Relaxed structures: Ibam SiS2(010) on I4/mmm SrO2(001)

2 cells of SiS2(010) on 5 of SrO2(001), with [10-1] along [120]; the film is strained by +1.1% and +0.1% in the plane and −0.4% along its normal. The learned potential PET-MAD placed the film on the substrate, for up to three pairs of terminations. DFT then relaxed up to 6 Å on each side of the interface, with the rest of the substrate held and the rest of the film rigid, and the same atoms of each slab alone.

The interface (60 O, 32 S, 16 Si and 30 Sr atoms), relaxed in r2SCAN+rVV10:
138
Lattice="3.5317 7.0633 0 -7.0633 3.5317 0 0 0 51.2" pbc="T T F"
O -3.536 3.525 6.865
O -0.004 3.525 6.865
O -3.536 7.056 6.865
O -0.004 7.056 6.865
O 3.528 7.056 6.865
Sr -1.77 1.759 7.664
Sr -5.301 5.291 7.664
Sr -1.77 5.291 7.664
Sr 1.762 5.291 7.664
Sr -1.77 8.822 7.664
O -3.535 3.525 8.373
O -0.003 3.525 8.373
O -3.535 7.057 8.373
O -0.003 7.057 8.373
O 3.528 7.057 8.373
O -1.775 1.771 10.217
O -5.307 5.303 10.217
O -1.775 5.303 10.217
O 1.756 5.303 10.217
O -1.775 8.835 10.217
Sr -3.536 3.532 10.968
Sr -0.005 3.532 10.968
Sr -3.536 7.064 10.968
Sr -0.005 7.064 10.968
Sr 3.527 7.064 10.968
O -1.766 1.766 11.709
O -5.298 5.298 11.709
O -1.766 5.298 11.709
O 1.766 5.298 11.709
O -1.766 8.829 11.709
O 0 0 13.531
O -3.532 3.532 13.531
O 0 3.532 13.531
O -3.532 7.063 13.531
O 0 7.063 13.531
Sr -1.766 1.766 14.28
Sr -5.298 5.298 14.28
Sr -1.766 5.298 14.28
Sr 1.766 5.298 14.28
Sr -1.766 8.829 14.28
O 0 0 15.029
O -3.532 3.532 15.029
O 0 3.532 15.029
O -3.532 7.063 15.029
O 0 7.063 15.029
O -1.766 1.766 16.851
O -5.298 5.298 16.851
O -1.766 5.298 16.851
O 1.766 5.298 16.851
O -1.766 8.829 16.851
Sr 0 0 17.6
Sr -3.532 3.532 17.6
Sr 0 3.532 17.6
Sr -3.532 7.063 17.6
Sr 0 7.063 17.6
O -1.766 1.766 18.349
O -5.298 5.298 18.349
O -1.766 5.298 18.349
O 1.766 5.298 18.349
O -1.766 8.829 18.349
O 0 0 20.171
O -3.532 3.532 20.171
O 0 3.532 20.171
O -3.532 7.063 20.171
O 0 7.063 20.171
Sr -1.763 1.764 20.921
Sr -5.296 5.299 20.927
Sr -1.769 5.3 20.921
Sr 1.771 5.3 20.925
Sr -1.768 8.829 20.924
O -7.053 3.529 21.659
O -3.536 3.526 21.656
O 0.006 3.539 21.655
O -3.533 7.07 21.659
O -0.003 7.063 21.656
O -1.747 1.743 23.459
O -5.29 5.314 23.497
O -1.789 5.298 23.468
O 1.768 5.309 23.505
O -1.764 8.834 23.513
Sr -7.058 3.537 24.231
Sr -3.529 3.534 24.18
Sr -0.001 3.537 24.171
Sr -3.532 7.076 24.235
Sr -0.001 7.064 24.181
O -1.771 1.788 24.959
O -5.293 5.302 24.999
O -1.754 5.299 24.97
O 1.75 5.306 25.007
O -1.749 8.831 25.017
S -6.389 3.796 27.582
S -4.043 7.433 27.647
S -2.369 2.238 27.761
S -0.932 5.573 27.8
Si -0.811 1.224 28.803
Si -3.447 9.167 28.753
Si -1.642 3.888 28.902
Si -2.514 6.535 28.853
S 2.083 6.574 29.909
S -1.898 8.275 29.926
S -0.086 2.873 29.961
S -3.195 4.864 30.003
S -2.758 2.044 32.442
S -5.853 3.956 32.442
S -0.556 5.722 32.442
S -4.524 7.342 32.442
Si -4.304 3.001 33.562
Si 0.994 4.767 33.562
Si -5.19 5.648 33.563
Si 0.107 7.414 33.563
S 0.328 3.076 34.682
S -3.647 4.694 34.688
S 1.65 6.459 34.688
S -1.438 8.373 34.682
S -2.321 2.19 37.17
S -6.29 3.81 37.17
S -0.992 5.576 37.17
S -4.087 7.488 37.17
Si -0.772 1.235 38.29
Si -1.658 3.882 38.291
Si -2.538 6.533 38.29
Si -3.424 9.18 38.291
S -0.116 2.928 39.416
S -3.204 4.842 39.41
S 2.094 6.607 39.41
S -1.881 8.225 39.416
S -2.776 2.045 41.979
S -5.847 3.963 41.98
S -0.549 5.729 41.98
S -4.542 7.342 41.979
Si -4.313 3.003 43.112
Si 0.985 4.769 43.112
Si -5.194 5.652 43.113
Si 0.104 7.418 43.113
S 0.343 3.083 44.258
S -3.674 4.687 44.262
S 1.624 6.453 44.262
S -1.423 8.381 44.258

The strained slab of Ibam SiS2(010) alone (32 S and 16 Si atoms), relaxed in r2SCAN+rVV10:
48
Lattice="3.5317 7.0633 0 -7.0633 3.5317 0 0 0 30.24" pbc="T T F"
S -2.298 2.21 6.786
S -6.316 3.814 6.783
S -1.018 5.58 6.784
S -4.063 7.508 6.785
Si -0.774 1.246 7.933
Si -1.657 3.894 7.932
Si -2.54 6.544 7.933
Si -3.422 9.192 7.933
S -0.121 2.936 9.067
S -3.192 4.855 9.067
S 2.105 6.62 9.066
S -1.886 8.233 9.067
S -2.756 2.051 11.637
S -5.851 3.963 11.637
S -0.553 5.729 11.637
S -4.522 7.349 11.637
Si -4.301 3.008 12.758
Si 0.996 4.774 12.758
Si -5.188 5.655 12.758
Si 0.11 7.421 12.758
S 0.33 3.083 13.877
S -3.645 4.701 13.884
S 1.653 6.467 13.884
S -1.436 8.38 13.877
S -2.319 2.197 16.365
S -6.287 3.817 16.365
S -0.99 5.583 16.365
S -4.085 7.495 16.365
Si -0.77 1.242 17.486
Si -1.656 3.89 17.486
Si -2.536 6.54 17.486
Si -3.422 9.187 17.486
S -0.113 2.935 18.612
S -3.202 4.849 18.605
S 2.096 6.615 18.605
S -1.879 8.232 18.612
S -2.774 2.052 21.175
S -5.844 3.97 21.175
S -0.547 5.736 21.175
S -4.539 7.349 21.175
Si -4.31 3.01 22.308
Si 0.987 4.776 22.308
Si -5.192 5.659 22.308
Si 0.106 7.425 22.308
S 0.345 3.091 23.453
S -3.672 4.694 23.457
S 1.626 6.46 23.457
S -1.42 8.388 23.453
